Relaxed point defects in ScCdCu4 (F-43m)

Each is one defect in a periodic cell, named by the atoms that it adds and removes. Nearby atoms may have rearranged, and its site needn't be the most stable one. Unless it was free, the lattice is the bulk crystal's, which may come from another functional.

One Sc vacancy (Cd8Cu32Sc7), relaxed in r2SCAN:
47
Lattice="6.9918 0 -6.9918 -6.9918 -6.9918 0 0 6.9918 -6.9918" pbc="T T T"
Sc 3.496 3.496 -13.963
Cd 1.659 1.659 -12.325
Cd 5.333 5.333 -12.325
Cu 4.364 2.628 -11.355
Cu 2.628 4.364 -11.355
Cu 0.883 -0.883 -11.345
Cu -0.883 0.883 -11.345
Sc 3.496 0.02 -10.488
Sc 0.02 3.496 -10.488
Sc 6.972 3.496 -10.488
Sc 3.496 6.972 -10.488
Cu -0.878 -0.878 -9.627
Cu 0.878 0.878 -9.627
Cu 2.628 2.628 -9.62
Cu 4.364 4.364 -9.62
Cd 1.745 -1.745 -8.737
Cd -1.745 1.745 -8.737
Cd 5.333 1.659 -8.651
Cd 1.659 5.333 -8.651
Cu 0.883 -4.353 -7.875
Cu -0.878 -2.636 -7.87
Cu -2.636 -0.878 -7.87
Cu 4.353 -0.883 -7.875
Cu -4.353 0.883 -7.875
Cu 2.636 0.878 -7.87
Cu 0.878 2.636 -7.87
Cu -0.883 4.353 -7.875
Sc 0 0 -6.992
Sc 3.496 3.496 -7.012
Cu -0.883 -4.353 -6.109
Cu 0.878 -2.636 -6.113
Cu -4.353 -0.883 -6.109
Cu 2.636 -0.878 -6.113
Cu -2.636 0.878 -6.113
Cu 4.353 0.883 -6.109
Cu -0.878 2.636 -6.113
Cu 0.883 4.353 -6.109
Cd -1.745 -1.745 -5.247
Cd 1.745 1.745 -5.247
Cu -2.625 -4.367 -4.367
Cu -4.367 -2.625 -4.367
Cu 0.878 -0.878 -4.356
Cu -0.878 0.878 -4.356
Cu -4.367 -4.367 -2.625
Cu -2.625 -2.625 -2.625
Cu -0.883 -0.883 -2.639
Cu 0.883 0.883 -2.639

One Cu vacancy (Cd8Cu31Sc8), relaxed in r2SCAN:
47
Lattice="6.9918 0 -6.9918 -6.9918 -6.9918 0 0 6.9918 -6.9918" pbc="T T T"
Sc 3.494 3.494 -13.969
Cd 1.746 1.746 -12.238
Cd 5.236 5.236 -12.225
Cu 0.863 -0.878 -11.358
Cu -0.878 0.863 -11.358
Cu 4.377 2.656 -11.328
Cu 2.656 4.377 -11.328
Sc 3.494 0.015 -10.489
Sc 0.015 3.494 -10.489
Cu -0.895 -0.895 -9.621
Cu 0.873 0.873 -9.618
Cu 2.656 2.656 -9.607
Cd 1.749 -1.749 -8.741
Cd -1.749 1.749 -8.741
Cd 5.236 1.758 -8.748
Cd 1.758 5.236 -8.748
Cu 0.863 -4.366 -7.87
Cu -0.895 -2.63 -7.887
Cu -2.63 -0.895 -7.887
Cu 4.37 -0.873 -7.864
Cu -4.366 0.863 -7.87
Cu 2.63 0.877 -7.869
Cu 0.877 2.63 -7.869
Cu -0.873 4.37 -7.864
Sc -3.501 -3.501 -6.978
Sc -0.003 -0.003 -6.995
Cu -0.878 -4.366 -6.129
Cu 0.873 -2.626 -6.118
Cu -4.366 -0.878 -6.129
Cu 2.63 -0.877 -6.115
Cu -2.626 0.873 -6.118
Cu 4.365 0.873 -6.118
Cu -0.877 2.63 -6.115
Cu 0.873 4.365 -6.118
Cd 1.742 1.742 -5.25
Cd -1.749 -1.749 -5.242
Cu -2.621 -4.366 -4.366
Cu -4.366 -2.621 -4.366
Cu 0.877 -0.877 -4.362
Cu -0.877 0.877 -4.362
Sc -3.501 -6.978 -3.501
Sc -6.978 -3.501 -3.501
Cu -4.366 -4.366 -2.621
Cu -2.622 -2.622 -2.622
Cu -0.873 -0.873 -2.622
Cu 0.873 0.873 -2.627
Sc 0 0 0

One Cd vacancy (Cd7Cu32Sc8), relaxed in r2SCAN:
47
Lattice="6.9918 0 -6.9918 -6.9918 -6.9918 0 0 6.9918 -6.9918" pbc="T T T"
Sc 0.058 0.058 -13.922
Sc 3.446 3.429 -13.934
Cd 5.245 5.242 -12.25
Cu 1.727 1.814 -12.215
Cu 0.905 -0.852 -11.393
Cu -0.835 0.875 -11.374
Cu 4.328 2.605 -11.38
Cu 2.617 4.35 -11.366
Sc -3.488 -0.002 -10.47
Sc 3.434 0.058 -10.546
Sc 0.051 3.437 -10.539
Cu 0.886 0.875 -9.652
Cu -0.869 -0.87 -9.619
Cu 2.619 2.612 -9.635
Cu 4.362 4.362 -9.617
Cd 1.763 -1.749 -8.742
Cd 5.251 1.73 -8.747
Cd -1.746 1.76 -8.742
Cd 1.744 5.246 -8.728
Cu -0.871 -2.63 -7.858
Cu 4.369 -0.878 -7.865
Cu 2.622 0.864 -7.87
Cu 0.876 2.627 -7.865
Cu -0.863 4.373 -7.864
Cu 0.892 -4.387 -7.824
Cu -2.655 -0.885 -7.833
Cu -4.383 0.837 -7.807
Sc -0.018 -0.002 -7
Sc 3.505 3.472 -7.001
Cu -0.853 -4.379 -6.115
Cu 0.878 -2.641 -6.113
Cu 2.621 -0.881 -6.117
Cu -2.681 0.837 -6.105
Cu 4.374 0.864 -6.118
Cu -0.883 2.617 -6.122
Cu 0.893 4.386 -6.123
Cd -1.76 -1.746 -5.24
Cd 1.748 1.74 -5.244
Cu -2.622 -4.365 -4.372
Cu -4.365 -2.606 -4.389
Cu 0.872 -0.878 -4.368
Cu -0.886 0.862 -4.372
Sc 0 3.493 -3.496
Cu -4.366 -4.375 -2.613
Cu -2.624 -2.618 -2.633
Cu -0.877 -0.873 -2.62
Cu 0.876 0.862 -2.61
